Relaxed structures from a DFT study of Cl at the coincidence interface of Cu(111) with Ta-terminated rock-salt TaN(111)

They can include metastable forms and reference structures, such as a clean host or a free molecule. Learned potentials proposed many of the starting structures, and made any amorphous part.

A periodic cell (ClCu90N27Ta36), relaxed in r2SCAN with the first 31 atoms held:
154
Lattice="8.849 2.1896 0 -6.3207 6.5687 0 -0.1344 -0.0832 24.7872" pbc="T T T"
N 7.215 2.768 20.003
N 2.068 4.055 20.027
N 5.17 4.877 20.002
N -0.067 6.263 20.035
N 3.069 7.155 19.972
N 1.239 1.227 20.11
N 4.241 1.917 20.127
N -2.952 5.534 20.111
N -0.879 3.367 20.163
Ta 1.726 5.855 21.244
Ta 2.958 0.715 21.276
Ta 5.993 1.456 21.348
Ta 3.802 3.659 21.331
Ta 0.859 2.966 21.392
Ta -4.254 4.325 21.374
Ta -1.238 5.134 21.383
Ta -6.3 6.526 21.372
Ta -2.135 2.138 21.494
Cu 2.815 2.217 23.488
Cu 1.881 4.418 23.471
Cu -4.516 6.466 23.514
Cu 0.386 6.465 23.469
Cu 2.893 6.743 23.49
Cu -1.986 6.762 23.5
Cu 0.352 1.827 23.629
Cu 7.64 2.165 23.6
Cu 5.226 2.514 23.591
Cu -0.539 4.129 23.614
Cu -2.955 4.54 23.603
Cu 4.375 4.782 23.573
Cu -2.065 2.259 23.967
Cu 3.155 3.789 0.804
Cu -0.691 5.915 0.808
Cu 1.84 5.958 0.79
Cu 3.064 8.185 0.814
Cu 1.866 1.549 0.887
Cu 4.333 1.589 0.875
Cu 0.663 3.697 0.9
Cu -3.19 5.997 0.886
Cu 4.392 6.066 0.871
Cu 0.472 8.116 0.881
Cu -0.684 1.532 1.031
Cu -1.91 3.812 1.033
Cu 5.589 3.796 1.009
Cu 0.573 5.225 2.892
Cu 3.097 5.235 2.881
Cu -4.495 5.258 2.941
Cu -0.718 7.396 2.941
Cu 1.825 7.416 2.885
Cu 0.597 0.839 2.988
Cu 3.1 0.852 2.993
Cu -0.667 3.039 3.001
Cu 1.865 3.03 2.954
Cu 4.34 3.027 2.978
Cu 6.873 3.017 2.989
Cu -1.959 5.26 2.99
Cu 5.61 5.253 2.992
Cu -1.969 2.304 5.006
Cu 0.583 2.302 5.032
Cu 5.602 2.281 5.012
Cu 8.148 2.288 4.996
Cu -3.24 4.519 5.022
Cu -0.692 4.508 5.01
Cu 1.834 4.501 4.974
Cu 4.33 4.501 4.999
Cu 0.559 6.671 4.971
Cu 3.077 6.691 4.965
Cu 3.088 2.303 5.078
Cu -4.493 6.689 5.074
Cu -1.974 6.691 5.075
Cu -0.699 1.548 7.026
Cu 5.577 3.743 7
Cu -1.969 3.78 7.024
Cu 0.589 3.781 7.039
Cu 1.817 5.955 7.05
Cu 4.31 5.975 7.026
Cu 0.55 8.094 7.032
Cu 3.061 3.774 7.114
Cu -0.705 5.96 7.093
Cu 3.07 8.128 7.091
Cu 1.814 1.581 7.177
Cu 4.343 1.574 7.166
Cu -3.25 5.958 7.158
Cu 5.571 5.233 8.943
Cu -0.661 3.026 8.978
Cu 6.82 2.956 8.964
Cu 0.576 5.245 9.132
Cu 0.52 0.755 9.186
Cu 4.267 3.091 9.183
Cu -4.504 5.19 9.207
Cu -1.929 5.237 9.161
Cu 3.059 5.268 9.162
Cu -0.706 7.432 9.244
Cu 1.792 7.382 9.177
Cu 3.076 0.838 9.272
Cu 1.757 3.038 9.275
Cu -1.962 2.212 10.752
Cu -0.157 4.161 11.173
Cu 4.43 4.858 11.18
Cu 0.392 1.883 11.326
Cu 7.707 2.17 11.253
Cu 5.34 2.638 11.315
Cu -4.407 6.562 11.334
Cu 2.882 2.304 11.383
Cu 2.102 4.551 11.407
Cu 0.473 6.508 11.371
Cu -1.883 6.946 11.362
Cu 2.971 6.851 11.36
Cl -2.441 4.286 11.77
Ta -1.916 2.28 13.302
Ta 0.221 0.141 13.456
Ta 6.013 1.512 13.528
Ta 1.039 3.073 13.537
Ta 3.928 3.72 13.517
Ta -4.1 4.564 13.452
Ta -1.09 5.287 13.547
Ta 3.107 0.874 13.582
Ta 1.826 5.967 13.668
N -0.323 1.825 14.748
N 5.713 3.342 14.662
N -2.387 3.958 14.742
N 3.66 5.507 14.732
N 1.459 7.803 14.724
N -4.495 6.181 14.831
N 2.633 2.495 14.941
N 0.428 4.633 14.934
N -1.597 6.884 14.96
Ta 2.289 4.331 16
Ta 0.241 6.49 16.028
Ta 7.262 2.8 16.15
Ta 5.223 4.926 16.146
Ta 1.234 1.195 16.196
Ta 4.476 2.176 16.157
Ta -0.869 3.362 16.207
Ta -2.937 5.544 16.209
Ta 3.039 7.134 16.157
N 3.108 0.865 17.18
N 1.028 3.051 17.258
N -1.096 5.263 17.265
N 3.761 3.779 17.466
N 1.734 5.856 17.519
N -0.287 7.974 17.483
N -0.019 -0.031 17.613
N -4.232 4.337 17.596
N -2.109 2.154 17.674
Ta -0.27 1.839 18.715
Ta 2.544 2.35 18.702
Ta 5.406 3.084 18.709
Ta -2.371 4.008 18.712
Ta 0.352 4.53 18.703
Ta -4.462 6.227 18.669
Ta -1.758 6.798 18.703
Ta 3.375 5.328 18.894
Ta 1.256 7.526 18.901

A periodic cell (ClCu90N27Ta36), relaxed in r2SCAN with the first 31 atoms held:
154
Lattice="8.849 2.1896 0 -6.3207 6.5687 0 -0.1344 -0.0832 24.7872" pbc="T T T"
N 7.215 2.768 20.003
N 2.068 4.055 20.027
N 5.17 4.877 20.002
N -0.067 6.263 20.035
N 3.069 7.155 19.972
N 1.239 1.227 20.11
N 4.241 1.917 20.127
N -2.952 5.534 20.111
N -0.879 3.367 20.163
Ta 1.726 5.855 21.244
Ta 2.958 0.715 21.276
Ta 5.993 1.456 21.348
Ta 3.802 3.659 21.331
Ta 0.859 2.966 21.392
Ta -4.254 4.325 21.374
Ta -1.238 5.134 21.383
Ta -6.3 6.526 21.372
Ta -2.135 2.138 21.494
Cu 2.815 2.217 23.488
Cu 1.881 4.418 23.471
Cu -4.516 6.466 23.514
Cu 0.386 6.465 23.469
Cu 2.893 6.743 23.49
Cu -1.986 6.762 23.5
Cu 0.352 1.827 23.629
Cu 7.64 2.165 23.6
Cu 5.226 2.514 23.591
Cu -0.539 4.129 23.614
Cu -2.955 4.54 23.603
Cu 4.375 4.782 23.573
Cu -2.065 2.259 23.967
Cu 3.159 3.789 0.808
Cu -0.685 5.917 0.816
Cu 1.846 5.959 0.797
Cu 3.07 8.185 0.819
Cu 1.871 1.551 0.891
Cu 4.341 1.589 0.881
Cu 0.668 3.7 0.905
Cu -3.185 5.997 0.89
Cu 4.396 6.063 0.877
Cu 0.482 8.116 0.891
Cu -0.68 1.533 1.036
Cu -1.905 3.812 1.037
Cu 5.597 3.795 1.016
Cu 0.583 5.228 2.906
Cu 3.106 5.234 2.895
Cu 1.838 7.417 2.901
Cu 0.605 0.839 2.994
Cu 3.111 0.852 2.997
Cu -0.657 3.041 3.01
Cu 1.874 3.032 2.963
Cu 4.35 3.029 2.986
Cu 6.885 3.017 3.005
Cu -4.484 5.255 2.951
Cu -1.949 5.26 2.998
Cu 5.621 5.252 3.002
Cu -0.706 7.4 2.956
Cu -1.954 2.307 5.022
Cu 0.594 2.303 5.045
Cu 5.618 2.294 5.037
Cu 8.167 2.291 5.016
Cu -3.224 4.514 5.039
Cu -0.679 4.509 5.026
Cu 1.845 4.503 4.993
Cu 4.35 4.5 5.016
Cu 0.577 6.676 4.991
Cu 3.094 6.688 4.986
Cu 3.105 2.303 5.081
Cu -4.477 6.687 5.075
Cu -1.956 6.689 5.082
Cu -0.683 1.555 7.055
Cu -1.953 3.781 7.057
Cu 0.605 3.786 7.062
Cu 3.083 3.773 7.115
Cu 5.603 3.764 7.052
Cu -5.752 5.936 7.111
Cu -0.677 5.961 7.113
Cu 1.836 5.953 7.085
Cu 4.324 5.973 7.055
Cu 0.572 8.1 7.052
Cu 1.84 1.577 7.165
Cu 4.367 1.568 7.168
Cu -3.229 5.955 7.164
Cu 6.858 2.925 8.99
Cu -0.6 3.061 9.003
Cu 5.54 5.295 9.003
Cu 0.574 0.75 9.179
Cu 4.273 3.069 9.178
Cu 0.6 5.24 9.207
Cu 3.067 5.239 9.215
Cu -1.884 5.276 9.173
Cu 1.83 7.377 9.204
Cu 3.096 0.843 9.265
Cu 1.791 3.025 9.26
Cu -4.468 5.194 9.259
Cu -0.685 7.443 9.266
Cl -1.979 2.284 10.735
Cu 0.509 1.972 11.31
Cu 7.789 2.163 11.287
Cu 5.33 2.494 11.322
Cu -0.407 4.287 11.284
Cu -2.901 4.609 11.295
Cu 4.396 4.849 11.326
Cu 2.952 2.312 11.361
Cu 1.971 4.496 11.4
Cu -4.429 6.567 11.358
Cu 0.491 6.559 11.406
Cu -1.897 6.776 11.369
Cu 3.007 6.811 11.404
Ta -1.956 2.33 13.2
Ta 0.206 0.155 13.491
Ta -4.107 4.536 13.522
Ta -1.163 5.253 13.535
Ta 3.096 0.864 13.573
Ta 6 1.512 13.573
Ta 1.01 3.065 13.554
Ta 3.907 3.682 13.552
Ta 1.806 5.938 13.696
N 5.72 3.367 14.64
N -0.379 1.838 14.718
N -2.391 3.912 14.714
N 1.448 7.803 14.736
N 3.641 5.454 14.759
N -4.497 6.204 14.83
N 0.386 4.619 14.908
N -1.628 6.88 14.949
N 2.615 2.483 14.951
Ta 2.24 4.323 15.984
Ta 0.203 6.471 15.994
Ta 7.241 2.816 16.143
Ta 5.236 4.927 16.144
Ta 3.058 7.142 16.132
Ta 1.23 1.219 16.184
Ta 4.462 2.161 16.154
Ta -0.874 3.36 16.198
Ta -2.936 5.538 16.185
N 3.094 0.851 17.177
N 1.02 3.054 17.277
N -1.105 5.264 17.266
N 3.754 3.788 17.438
N 1.736 5.875 17.491
N -0.281 7.966 17.472
N -4.236 4.341 17.588
N -6.341 6.527 17.587
N -2.112 2.156 17.679
Ta -0.27 1.831 18.711
Ta 2.557 2.354 18.701
Ta 5.396 3.08 18.703
Ta -2.375 4.014 18.712
Ta 0.349 4.537 18.7
Ta -4.465 6.228 18.67
Ta -1.756 6.804 18.705
Ta 3.379 5.319 18.887
Ta 1.249 7.53 18.903

A periodic cell (ClCu90N27Ta36), relaxed in r2SCAN with the first 31 atoms held:
154
Lattice="8.849 2.1896 0 -6.3207 6.5687 0 -0.1344 -0.0832 24.7872" pbc="T T T"
N 7.215 2.768 20.003
N 2.068 4.055 20.027
N 5.17 4.877 20.002
N -0.067 6.263 20.035
N 3.069 7.155 19.972
N 1.239 1.227 20.11
N 4.241 1.917 20.127
N -2.952 5.534 20.111
N -0.879 3.367 20.163
Ta 1.726 5.855 21.244
Ta 2.958 0.715 21.276
Ta 5.993 1.456 21.348
Ta 3.802 3.659 21.331
Ta 0.859 2.966 21.392
Ta -4.254 4.325 21.374
Ta -1.238 5.134 21.383
Ta -6.3 6.526 21.372
Ta -2.135 2.138 21.494
Cu 2.815 2.217 23.488
Cu 1.881 4.418 23.471
Cu -4.516 6.466 23.514
Cu 0.386 6.465 23.469
Cu 2.893 6.743 23.49
Cu -1.986 6.762 23.5
Cu 0.352 1.827 23.629
Cu 7.64 2.165 23.6
Cu 5.226 2.514 23.591
Cu -0.539 4.129 23.614
Cu -2.955 4.54 23.603
Cu 4.375 4.782 23.573
Cu -2.065 2.259 23.967
Cu 3.179 3.787 0.799
Cu -0.667 5.915 0.813
Cu -5.763 5.993 0.814
Cu 1.864 5.956 0.793
Cu 1.889 1.548 0.88
Cu 4.36 1.587 0.876
Cu 0.687 3.696 0.895
Cu -3.167 5.995 0.884
Cu 4.417 6.062 0.872
Cu 0.502 8.113 0.891
Cu -0.664 1.532 1.027
Cu -1.884 3.812 1.031
Cu 5.615 3.791 1.013
Cu 1.904 3.027 2.949
Cu -4.452 5.25 2.941
Cu 0.613 5.222 2.895
Cu 3.138 5.228 2.885
Cu -0.673 7.396 2.947
Cu 1.871 7.411 2.892
Cu 0.635 0.836 2.977
Cu 3.141 0.846 2.98
Cu -0.629 3.038 2.999
Cu 4.38 3.024 2.974
Cu 6.916 3.015 2.997
Cu 5.652 5.248 2.993
Cu -1.919 5.255 2.991
Cu -1.913 2.305 5.014
Cu 0.635 2.299 5.025
Cu 5.657 2.291 5.019
Cu 8.209 2.286 4.998
Cu -3.183 4.508 5.028
Cu -0.636 4.504 5.015
Cu 1.887 4.492 4.978
Cu 4.39 4.494 5.003
Cu 0.62 6.668 4.977
Cu 3.137 6.678 4.975
Cu 3.148 2.292 5.057
Cu -4.435 6.682 5.052
Cu -1.907 6.689 5.059
Cu -0.634 1.552 7.028
Cu -1.899 3.777 7.045
Cu 5.652 3.763 7.034
Cu 4.388 5.956 7.047
Cu 0.615 8.106 7.018
Cu 1.886 1.569 7.138
Cu 0.646 3.772 7.054
Cu 3.134 3.75 7.083
Cu -5.696 5.928 7.077
Cu 1.886 5.934 7.06
Cu -3.158 5.957 7.116
Cu -0.623 5.956 7.106
Cu 4.423 1.566 7.155
Cu -0.589 3.009 9.011
Cu 6.903 2.974 8.979
Cu 5.658 5.258 9.028
Cu 3.147 5.212 9.148
Cu 1.865 7.366 9.1
Cu 0.601 0.741 9.151
Cu 3.154 0.842 9.222
Cu 1.852 3.017 9.226
Cu 4.361 3.071 9.169
Cu -4.385 5.187 9.158
Cu -1.824 5.239 9.165
Cu 0.665 5.206 9.2
Cu -0.617 7.423 9.247
Cu -1.89 2.25 10.829
Cu 7.777 2.224 11.174
Cu -2.762 4.48 11.242
Cu 4.556 4.729 11.238
Cu 0.515 1.932 11.254
Cu 5.436 2.471 11.277
Cu -0.369 4.177 11.252
Cu -4.311 6.571 11.271
Cu 3.018 2.32 11.354
Cu 2.017 4.444 11.351
Cu 0.406 6.491 11.377
Cu -1.911 6.775 11.359
Cl 2.916 6.966 11.909
Ta -1.95 2.387 13.308
Ta 0.255 0.271 13.454
Ta 1.013 3.064 13.53
Ta 3.901 3.709 13.541
Ta -4.014 4.579 13.481
Ta -1.166 5.256 13.515
Ta 3.09 0.873 13.571
Ta 5.989 1.505 13.573
Ta 1.72 5.848 13.773
N 5.719 3.362 14.639
N 3.653 5.507 14.739
N 1.479 7.817 14.662
N -0.346 1.837 14.777
N -2.408 3.968 14.792
N -4.519 6.182 14.861
N 2.607 2.493 14.96
N 0.38 4.618 14.958
N -1.628 6.877 14.959
Ta 2.255 4.335 16.02
Ta 0.21 6.496 16.029
Ta 4.463 2.173 16.121
Ta 7.247 2.784 16.136
Ta 5.221 4.903 16.143
Ta 2.982 7.118 16.144
Ta 1.234 1.206 16.215
Ta -0.865 3.38 16.239
Ta -2.933 5.574 16.241
N 3.11 0.887 17.202
N 1.025 3.047 17.29
N -1.1 5.277 17.288
N 3.761 3.763 17.454
N 1.712 5.856 17.532
N -0.315 7.986 17.493
N -0.029 -0.039 17.603
N -4.25 4.33 17.561
N -2.114 2.141 17.661
Ta -0.283 1.826 18.713
Ta 2.548 2.351 18.718
Ta 5.4 3.099 18.721
Ta -2.392 3.998 18.703
Ta 0.346 4.532 18.718
Ta -4.472 6.212 18.658
Ta -1.763 6.796 18.719
Ta 3.377 5.325 18.877
Ta 1.249 7.529 18.898

A periodic cell (ClCu91N27Ta36), relaxed in r2SCAN with the first 31 atoms held:
155
Lattice="8.849 2.1896 0 -6.3207 6.5687 0 -0.1344 -0.0832 24.7872" pbc="T T T"
N 7.215 2.768 20.003
N 2.068 4.055 20.027
N 5.17 4.877 20.002
N -0.067 6.263 20.035
N 3.069 7.155 19.972
N 1.239 1.227 20.11
N 4.241 1.917 20.127
N -2.952 5.534 20.111
N -0.879 3.367 20.163
Ta 1.726 5.855 21.244
Ta 2.958 0.715 21.276
Ta 5.993 1.456 21.348
Ta 3.802 3.659 21.331
Ta 0.859 2.966 21.392
Ta -4.254 4.325 21.374
Ta -1.238 5.134 21.383
Ta -6.3 6.526 21.372
Ta -2.135 2.138 21.494
Cu 2.815 2.217 23.488
Cu 1.881 4.418 23.471
Cu -4.516 6.466 23.514
Cu 0.386 6.465 23.469
Cu 2.893 6.743 23.49
Cu -1.986 6.762 23.5
Cu 0.352 1.827 23.629
Cu 7.64 2.165 23.6
Cu 5.226 2.514 23.591
Cu -0.539 4.129 23.614
Cu -2.955 4.54 23.603
Cu 4.375 4.782 23.573
Cu -2.065 2.259 23.967
Cu 3.212 3.761 0.778
Cu -0.643 5.889 0.804
Cu 1.89 5.926 0.779
Cu -5.736 5.962 0.805
Cu 1.918 1.512 0.859
Cu 4.389 1.562 0.867
Cu 0.717 3.662 0.866
Cu -3.139 5.969 0.876
Cu 4.447 6.038 0.868
Cu 0.53 8.079 0.88
Cu -0.638 1.498 1.004
Cu -1.855 3.791 1.026
Cu 5.645 3.765 1.006
Cu 0.686 0.785 2.942
Cu 1.954 2.977 2.901
Cu -4.402 5.203 2.928
Cu 0.657 5.169 2.864
Cu 3.185 5.18 2.857
Cu -0.632 7.346 2.928
Cu 1.917 7.357 2.868
Cu 3.192 0.8 2.96
Cu -0.579 2.987 2.967
Cu 4.43 2.983 2.953
Cu 6.964 2.967 2.966
Cu -1.874 5.209 2.985
Cu 5.701 5.208 2.983
Cu 8.276 2.216 4.948
Cu 1.95 4.417 4.925
Cu 0.676 6.594 4.931
Cu 3.204 6.606 4.941
Cu -1.844 2.243 4.979
Cu 0.707 2.229 4.97
Cu 3.22 2.237 5.005
Cu 5.726 2.227 4.979
Cu -3.12 4.445 5.032
Cu -0.573 4.428 4.985
Cu 4.458 4.44 4.98
Cu -4.36 6.614 5.019
Cu -1.849 6.614 5.05
Cu -0.544 1.472 6.964
Cu -1.821 3.691 7.031
Cu 0.735 3.672 7.003
Cu 3.223 3.694 7.034
Cu 5.749 3.688 6.985
Cu -5.611 5.841 7.008
Cu 1.958 5.822 6.975
Cu 0.698 8.015 6.958
Cu 2.012 1.502 7.052
Cu 4.504 1.481 7.083
Cu -0.551 5.837 7.064
Cu 4.463 5.884 7.059
Cu -3.093 5.869 7.16
Cu 7.035 2.869 8.934
Cu 0.792 0.738 8.973
Cu -0.454 2.921 8.97
Cu 4.469 3.004 9.034
Cu 5.749 5.16 9.015
Cu 1.96 7.179 8.958
Cu -0.522 7.246 9.086
Cu 2.011 2.941 9.163
Cu -4.348 5.1 9.239
Cu -1.759 5.111 9.2
Cu 0.745 5.072 9.165
Cu 3.236 5.121 9.171
Cu -3.04 7.327 9.247
Cu -1.724 2.246 10.774
Cu 2.208 8.535 10.772
Cu 5.525 2.172 10.918
Cu 0.822 1.986 11.16
Cu 4.646 4.535 11.235
Cu -0.359 4.164 11.295
Cu -2.824 4.361 11.29
Cu -4.255 6.428 11.344
Cu 0.61 6.459 11.303
Cu 3.228 2.264 11.382
Cu 2.072 4.37 11.36
Cu 3.222 6.512 11.402
Cu -1.811 6.603 11.362
Cl 7.182 2.766 12.294
Ta -1.996 2.643 13.427
Ta 0.383 0.177 13.458
Ta 0.997 3.082 13.53
Ta -4.098 4.562 13.539
Ta 3.056 0.862 13.603
Ta 3.851 3.764 13.579
Ta -1.172 5.259 13.564
Ta -0.536 7.949 13.609
Ta 1.779 5.952 13.652
N 5.669 3.348 14.611
N 1.408 7.808 14.597
N -0.356 1.855 14.762
N 3.613 5.534 14.828
N -2.465 4.053 14.93
N -4.505 6.169 14.941
N 2.584 2.486 14.962
N 0.401 4.666 14.955
N -1.691 6.838 15.046
Ta 2.24 4.316 15.982
Ta 4.446 2.167 16.146
Ta 7.231 2.75 16.082
Ta 0.199 6.528 16.069
Ta 2.909 7.159 16.134
Ta 1.182 1.231 16.214
Ta 5.205 4.85 16.174
Ta -0.879 3.38 16.263
Ta -2.931 5.623 16.324
N 3.057 0.922 17.243
N 1.015 3.069 17.3
N -1.082 5.271 17.331
N 3.727 3.769 17.458
N -4.281 4.328 17.52
N 1.721 5.854 17.519
N -0.333 8.002 17.531
N -0.032 -0.026 17.617
N -2.105 2.115 17.651
Ta -0.289 1.832 18.713
Ta 2.538 2.361 18.73
Ta 5.382 3.121 18.73
Ta -2.404 3.982 18.696
Ta 0.354 4.539 18.737
Ta -4.474 6.196 18.674
Ta -1.782 6.802 18.73
Ta 3.379 5.337 18.882
Ta 1.254 7.534 18.91

A slab (ClCu91N27Ta36), relaxed in r2SCAN with the first 31 atoms held:
155
Lattice="8.849 2.1896 0 -6.3207 6.5687 0 0 0 35.55" pbc="T T F"
N 3.069 7.155 13.028
N 7.215 2.768 13.059
N 2.068 4.055 13.083
N 5.17 4.877 13.058
N -0.067 6.263 13.091
N 1.239 1.227 13.166
N 4.241 1.917 13.184
N -0.879 3.367 13.219
N -2.952 5.534 13.167
Ta 1.726 5.855 14.301
Ta -3.363 7.284 14.332
Ta 0.859 2.966 14.448
Ta 3.802 3.659 14.387
Ta -1.238 5.134 14.439
Ta 4.595 6.515 14.43
Ta -0.328 8.025 14.405
Ta 2.549 8.716 14.428
Ta 6.714 4.328 14.551
Cu 2.815 2.217 16.544
Cu 1.881 4.418 16.527
Cu 0.386 6.465 16.525
Cu 2.893 6.743 16.546
Cu 5.226 2.514 16.648
Cu 4.375 4.782 16.629
Cu -4.516 6.466 16.57
Cu -1.986 6.762 16.557
Cu 0.352 1.827 16.685
Cu 7.64 2.165 16.657
Cu -0.539 4.129 16.67
Cu -2.955 4.54 16.66
Cu -2.065 2.259 17.023
Cl -0.201 1.873 4.687
Ta -1.984 2.345 6.429
Ta 0.202 0.093 6.456
Ta -4.043 4.543 6.511
Ta 3.143 0.868 6.609
Ta 1.055 3.073 6.562
Ta 3.935 3.753 6.622
Ta -1.118 5.266 6.621
Ta 6.018 1.563 6.652
Ta 1.855 5.983 6.761
N -0.31 1.81 7.747
N 5.681 3.341 7.775
N -2.4 3.969 7.829
N 3.697 5.509 7.829
N -4.497 6.213 7.827
N 1.47 7.845 7.838
N 2.603 2.482 7.971
N 0.378 4.541 7.963
N -1.636 6.878 7.989
Ta 2.25 4.343 8.999
Ta 0.22 6.433 8.987
Ta 1.21 1.199 9.205
Ta 4.442 2.156 9.241
Ta 7.279 2.846 9.22
Ta 5.239 4.924 9.238
Ta -2.963 5.558 9.249
Ta 3.083 7.154 9.198
Ta -0.871 3.345 9.255
N 3.07 0.86 10.23
N 1.031 3.048 10.305
N -1.1 5.258 10.299
N 3.733 3.792 10.48
N 1.733 5.881 10.518
N -0.261 7.961 10.477
N 4.626 6.531 10.66
N 2.519 8.725 10.661
N 6.733 4.346 10.771
Ta 5.39 3.079 11.746
Ta 0.358 4.537 11.75
Ta -4.45 6.228 11.731
Ta -1.74 6.81 11.746
Ta -0.269 1.848 11.773
Ta 2.556 2.361 11.751
Ta -2.359 4.017 11.768
Ta 3.379 5.319 11.925
Ta 1.241 7.537 11.942
Cu 1.718 5.874 18.647
Cu 1.741 1.469 18.728
Cu 4.214 1.506 18.72
Cu 3.031 3.705 18.651
Cu -0.813 5.834 18.662
Cu -3.314 5.912 18.729
Cu 4.268 5.975 18.725
Cu 0.358 8.033 18.739
Cu 2.941 8.099 18.665
Cu 0.535 3.62 18.751
Cu -0.81 1.451 18.879
Cu -2.034 3.728 18.881
Cu 5.47 3.709 18.862
Cu 2.981 5.146 20.748
Cu 0.477 0.756 20.834
Cu 2.985 0.767 20.819
Cu 1.742 2.949 20.802
Cu 4.227 2.945 20.827
Cu 0.455 5.146 20.76
Cu -4.606 5.164 20.79
Cu -2.074 5.173 20.839
Cu -0.826 7.321 20.797
Cu 1.717 7.333 20.755
Cu 6.764 2.938 20.858
Cu -0.789 2.957 20.861
Cu 5.5 5.162 20.854
Cu 1.714 4.413 22.845
Cu 0.454 6.601 22.846
Cu 2.98 6.595 22.84
Cu -2.076 2.22 22.899
Cu 0.46 2.217 22.889
Cu 2.976 2.217 22.89
Cu 5.501 2.215 22.887
Cu 8.044 2.21 22.875
Cu -3.342 4.417 22.887
Cu -0.808 4.42 22.881
Cu 4.234 4.409 22.874
Cu -4.599 6.594 22.887
Cu -2.076 6.607 22.893
Cu -0.813 1.486 24.946
Cu -2.077 3.684 24.946
Cu 0.451 3.682 24.935
Cu 2.972 3.683 24.936
Cu 5.501 3.681 24.945
Cu -0.81 5.875 24.937
Cu 1.713 5.87 24.918
Cu 4.239 5.871 24.933
Cu 0.449 8.059 24.934
Cu 2.979 8.052 24.935
Cu 1.713 1.488 24.951
Cu 4.24 1.494 24.954
Cu -3.34 5.871 24.952
Cu 0.447 0.749 27
Cu 2.975 0.753 27.008
Cu -0.816 2.943 26.996
Cu 1.709 2.943 26.998
Cu 4.234 2.946 27.001
Cu 6.765 2.943 26.996
Cu -4.61 5.131 26.999
Cu -2.078 5.135 27.001
Cu 0.449 5.134 26.99
Cu 2.972 5.135 26.99
Cu 5.502 5.135 26.997
Cu -0.816 7.324 26.999
Cu 1.71 7.321 26.99
Cu -2.083 2.212 29.037
Cu 0.445 2.21 29.039
Cu 2.973 2.211 29.044
Cu 5.502 2.213 29.039
Cu 8.03 2.21 29.037
Cu -3.345 4.402 29.04
Cu -0.816 4.401 29.038
Cu 1.71 4.401 29.036
Cu 4.238 4.402 29.038
Cu -4.611 6.589 29.044
Cu -2.08 6.591 29.044
Cu 0.448 6.59 29.036
Cu 2.974 6.59 29.036
